Relaxed surfaces of BeCu4 (P21/m)

Miller indices refer to the conventional cell with roughly a = 5.7 Å, b = 3.6 Å, c = 5.2 Å, beta = 94.0°. A slab's termination, or an adsorbate's site, needn't be the most stable one. Unless it was free, the lattice is the bulk crystal's, which may come from another functional.

A (11-2) slab (10 Be and 40 Cu atoms), relaxed in RPBE:
50
Lattice="6.8887 0 0 -2.5813 8.116 0 0 0 22.6126" pbc="T T F"
Cu 3.823 1.233 7.105
Cu -0.014 4.524 7.138
Cu 0.505 7.003 7.149
Cu -0.551 1.934 7.168
Cu 4.344 3.693 7.205
Cu 2.473 5.391 7.185
Cu -1.984 6.258 7.18
Be 1.231 0.44 7.322
Cu 1.863 2.749 7.3
Be 3.057 7.773 7.342
Cu 2.604 0.443 9.211
Cu 5.122 1.172 9.234
Be 0.738 1.927 9.233
Be 3.343 2.753 9.175
Cu -1.018 3.535 9.18
Cu 2.01 6.833 9.229
Cu 1.495 4.256 9.295
Cu -0.501 5.997 9.281
Cu -2.402 7.687 9.252
Cu 3.907 5.094 9.375
Cu 2.176 1.998 11.165
Cu 4.596 2.834 11.211
Cu 4.074 0.243 11.342
Cu -0.284 1.09 11.271
Cu 0.224 3.552 11.315
Be 2.757 4.325 11.339
Be -1.547 5.124 11.274
Cu 0.985 5.897 11.298
Cu 3.502 6.615 11.402
Cu -0.967 7.451 11.448
Cu 4.191 4.355 13.238
Cu 1.711 3.452 13.332
Cu -0.286 5.193 13.318
Cu 5.557 0.161 13.378
Cu 1.187 0.89 13.401
Cu 3.611 1.762 13.361
Cu -0.801 2.616 13.384
Cu 2.228 5.914 13.432
Be 4.755 6.696 13.438
Be 0.472 7.522 13.379
Be 2.559 0.893 15.291
Be 5.041 1.676 15.271
Cu -0.654 6.7 15.313
Cu 3.194 3.191 15.433
Cu -1.264 4.058 15.428
Cu 3.754 5.756 15.407
Cu 1.76 7.515 15.445
Cu -0.032 0.101 15.508
Cu 0.704 2.446 15.464
Cu 1.223 4.925 15.475

A (11-2) slab with Cl added as an adsorbate (10 Be, 1 Cl and 40 Cu atoms), relaxed in RPBE with the first 30 atoms held:
51
Lattice="6.8887 0 0 -2.5813 8.116 0 0 0 22.6126" pbc="T T F"
Cu 3.823 1.233 5.855
Cu -0.551 1.934 5.918
Cu -0.014 4.524 5.888
Cu 2.473 5.391 5.935
Cu -1.984 6.258 5.93
Cu 0.505 7.003 5.899
Cu 4.344 3.693 5.955
Be 1.231 0.44 6.072
Cu 1.863 2.749 6.05
Be 3.057 7.773 6.092
Be 3.343 2.753 7.925
Cu -1.018 3.535 7.93
Cu 2.604 0.443 7.961
Cu 5.122 1.172 7.984
Be 0.738 1.927 7.983
Cu 1.495 4.256 8.045
Cu -0.501 5.997 8.031
Cu 2.01 6.833 7.979
Cu -2.402 7.687 8.002
Cu 3.907 5.094 8.125
Cu 2.176 1.998 9.915
Cu -0.284 1.09 10.021
Cu 4.596 2.834 9.961
Be -1.547 5.124 10.024
Cu 0.985 5.897 10.048
Cu 4.074 0.243 10.092
Cu 0.224 3.552 10.065
Be 2.757 4.325 10.089
Cu 3.502 6.615 10.152
Cu -0.967 7.451 10.198
Cu 4.191 4.35 11.968
Cu -0.28 5.176 12.038
Cu 5.563 0.151 12.147
Cu 1.218 0.897 12.141
Cu -0.823 2.601 12.129
Cu 1.716 3.435 12.053
Be 0.484 7.518 12.139
Cu 3.624 1.73 12.197
Cu 2.23 5.9 12.17
Be -2.121 6.69 12.153
Cu -0.649 6.63 14.033
Be 5.133 1.686 14.119
Cu 3.163 3.3 14.108
Cu -1.259 4.071 14.141
Cu 3.776 5.767 14.139
Cu 0.061 0.073 14.219
Be 2.488 0.847 14.156
Cu 0.681 2.446 14.176
Cu 1.211 4.906 14.211
Cu 1.793 7.401 14.153
Cl 3.885 1.131 15.831

A (11-2) slab with Cl added as an adsorbate (10 Be, 1 Cl and 40 Cu atoms), relaxed in RPBE with the first 30 atoms held:
51
Lattice="6.8887 0 0 -2.5813 8.116 0 0 0 22.6126" pbc="T T F"
Cu 3.823 1.233 5.855
Cu -0.551 1.934 5.918
Cu -0.014 4.524 5.888
Cu 2.473 5.391 5.935
Cu -1.984 6.258 5.93
Cu 0.505 7.003 5.899
Cu 4.344 3.693 5.955
Be 1.231 0.44 6.072
Cu 1.863 2.749 6.05
Be 3.057 7.773 6.092
Be 3.343 2.753 7.925
Cu -1.018 3.535 7.93
Cu 2.604 0.443 7.961
Cu 5.122 1.172 7.984
Be 0.738 1.927 7.983
Cu 1.495 4.256 8.045
Cu -0.501 5.997 8.031
Cu 2.01 6.833 7.979
Cu -2.402 7.687 8.002
Cu 3.907 5.094 8.125
Cu 2.176 1.998 9.915
Cu -0.284 1.09 10.021
Cu 4.596 2.834 9.961
Be -1.547 5.124 10.024
Cu 0.985 5.897 10.048
Cu 4.074 0.243 10.092
Cu 0.224 3.552 10.065
Be 2.757 4.325 10.089
Cu 3.502 6.615 10.152
Cu -0.967 7.451 10.198
Cu 1.733 3.453 12.042
Cu 4.193 4.355 11.962
Cu -0.284 5.182 12.043
Cu 1.168 0.905 12.102
Be 0.486 7.508 12.125
Cu 5.58 0.15 12.157
Cu 3.631 1.718 12.194
Cu -0.811 2.598 12.162
Cu 2.23 5.916 12.173
Be -2.12 6.708 12.194
Be 2.422 0.85 13.982
Cu 3.191 3.237 14.149
Cu -1.255 4.093 14.149
Cu 3.763 5.756 14.118
Cu -0.65 6.634 14.07
Be 5.088 1.755 14.18
Cu 0.751 2.489 14.158
Cu 1.233 4.928 14.21
Cu 1.7 7.49 14.156
Cu 0.088 0.095 14.257
Cl 5.265 0.79 15.982

A (11-2) slab with Cl added as an adsorbate (10 Be, 1 Cl and 40 Cu atoms), relaxed in RPBE with the first 30 atoms held:
51
Lattice="6.8887 0 0 -2.5813 8.116 0 0 0 22.6126" pbc="T T F"
Cu 3.823 1.233 5.855
Cu -0.551 1.934 5.918
Cu -0.014 4.524 5.888
Cu 2.473 5.391 5.935
Cu -1.984 6.258 5.93
Cu 0.505 7.003 5.899
Cu 4.344 3.693 5.955
Be 1.231 0.44 6.072
Cu 1.863 2.749 6.05
Be 3.057 7.773 6.092
Be 3.343 2.753 7.925
Cu -1.018 3.535 7.93
Cu 2.604 0.443 7.961
Cu 5.122 1.172 7.984
Be 0.738 1.927 7.983
Cu 1.495 4.256 8.045
Cu -0.501 5.997 8.031
Cu 2.01 6.833 7.979
Cu -2.402 7.687 8.002
Cu 3.907 5.094 8.125
Cu 2.176 1.998 9.915
Cu -0.284 1.09 10.021
Cu 4.596 2.834 9.961
Be -1.547 5.124 10.024
Cu 0.985 5.897 10.048
Cu 4.074 0.243 10.092
Cu 0.224 3.552 10.065
Be 2.757 4.325 10.089
Cu 3.502 6.615 10.152
Cu -0.967 7.451 10.198
Cu 4.182 4.332 11.971
Cu 5.561 0.136 12.12
Cu -0.802 2.602 12.082
Cu 1.726 3.415 12.055
Cu -0.274 5.158 12.065
Be 0.471 7.472 12.107
Cu 1.213 0.841 12.204
Cu 3.611 1.689 12.208
Cu 2.224 5.895 12.175
Be -2.108 6.662 12.171
Be 5.148 1.723 13.974
Cu -0.701 6.621 14.032
Cu 3.735 5.738 14.147
Cu 6.819 0.083 14.242
Be 2.489 0.931 14.235
Cu 0.659 2.452 14.167
Cu 3.19 3.215 14.16
Cu -1.283 4.048 14.159
Cu 1.224 4.884 14.189
Cu 1.785 7.487 14.166
Cl 0.222 8.101 16.012

A (11-2) slab with OH added as an adsorbate (10 Be, 40 Cu, 1 H and 1 O atoms), relaxed in RPBE with the first 30 atoms held:
52
Lattice="6.8887 0 0 -2.5813 8.116 0 0 0 22.6126" pbc="T T F"
Cu 3.823 1.233 5.855
Cu -0.551 1.934 5.918
Cu -0.014 4.524 5.888
Cu 2.473 5.391 5.935
Cu -1.984 6.258 5.93
Cu 0.505 7.003 5.899
Cu 4.344 3.693 5.955
Be 1.231 0.44 6.072
Cu 1.863 2.749 6.05
Be 3.057 7.773 6.092
Be 3.343 2.753 7.925
Cu -1.018 3.535 7.93
Cu 2.604 0.443 7.961
Cu 5.122 1.172 7.984
Be 0.738 1.927 7.983
Cu 1.495 4.256 8.045
Cu -0.501 5.997 8.031
Cu 2.01 6.833 7.979
Cu -2.402 7.687 8.002
Cu 3.907 5.094 8.125
Cu 2.176 1.998 9.915
Cu -0.284 1.09 10.021
Cu 4.596 2.834 9.961
Be -1.547 5.124 10.024
Cu 0.985 5.897 10.048
Cu 4.074 0.243 10.092
Cu 0.224 3.552 10.065
Be 2.757 4.325 10.089
Cu 3.502 6.615 10.152
Cu -0.967 7.451 10.198
Cu 1.692 3.425 12.05
Cu 4.2 4.352 11.955
Cu -0.283 5.183 12.041
Cu 3.623 1.748 12.149
Be -2.119 6.693 12.145
Be 0.507 7.519 12.136
Cu 5.561 0.15 12.169
Cu 1.239 0.881 12.18
Cu 6.063 2.589 12.154
Cu 2.237 5.878 12.162
Cu -0.641 6.658 14.035
Cu 3.139 3.372 14.068
Cu 3.807 5.779 14.138
Be 2.529 0.872 14.226
Be 5.088 1.682 14.183
Cu 0.664 2.444 14.21
Cu -1.264 4.074 14.153
Cu 1.18 4.897 14.217
Cu 1.824 7.309 14.156
Cu 0.055 0.086 14.266
O 3.84 1.229 15.202
H 3.836 1.288 16.172

A (11-2) slab with OH added as an adsorbate (10 Be, 40 Cu, 1 H and 1 O atoms), relaxed in RPBE with the first 30 atoms held:
52
Lattice="6.8887 0 0 -2.5813 8.116 0 0 0 22.6126" pbc="T T F"
Cu 3.823 1.233 5.855
Cu -0.551 1.934 5.918
Cu -0.014 4.524 5.888
Cu 2.473 5.391 5.935
Cu -1.984 6.258 5.93
Cu 0.505 7.003 5.899
Cu 4.344 3.693 5.955
Be 1.231 0.44 6.072
Cu 1.863 2.749 6.05
Be 3.057 7.773 6.092
Be 3.343 2.753 7.925
Cu -1.018 3.535 7.93
Cu 2.604 0.443 7.961
Cu 5.122 1.172 7.984
Be 0.738 1.927 7.983
Cu 1.495 4.256 8.045
Cu -0.501 5.997 8.031
Cu 2.01 6.833 7.979
Cu -2.402 7.687 8.002
Cu 3.907 5.094 8.125
Cu 2.176 1.998 9.915
Cu -0.284 1.09 10.021
Cu 4.596 2.834 9.961
Be -1.547 5.124 10.024
Cu 0.985 5.897 10.048
Cu 4.074 0.243 10.092
Cu 0.224 3.552 10.065
Be 2.757 4.325 10.089
Cu 3.502 6.615 10.152
Cu -0.967 7.451 10.198
Cu 1.736 3.458 12.04
Cu 4.194 4.362 11.958
Cu -0.283 5.181 12.045
Cu 1.173 0.918 12.094
Be 0.479 7.508 12.12
Cu 5.591 0.146 12.156
Cu 3.638 1.717 12.208
Cu -0.814 2.597 12.178
Cu 2.229 5.918 12.173
Be -2.107 6.712 12.192
Be 2.403 0.853 13.99
Cu 3.762 5.777 14.119
Cu -0.654 6.633 14.082
Cu 1.677 7.48 14.148
Cu 0.767 2.515 14.164
Cu 3.188 3.267 14.152
Cu -1.255 4.115 14.159
Cu 1.232 4.946 14.223
Cu 0.128 0.11 14.264
Be 5.071 1.822 14.255
O 5.273 0.824 15.439
H 5.152 1.034 16.377
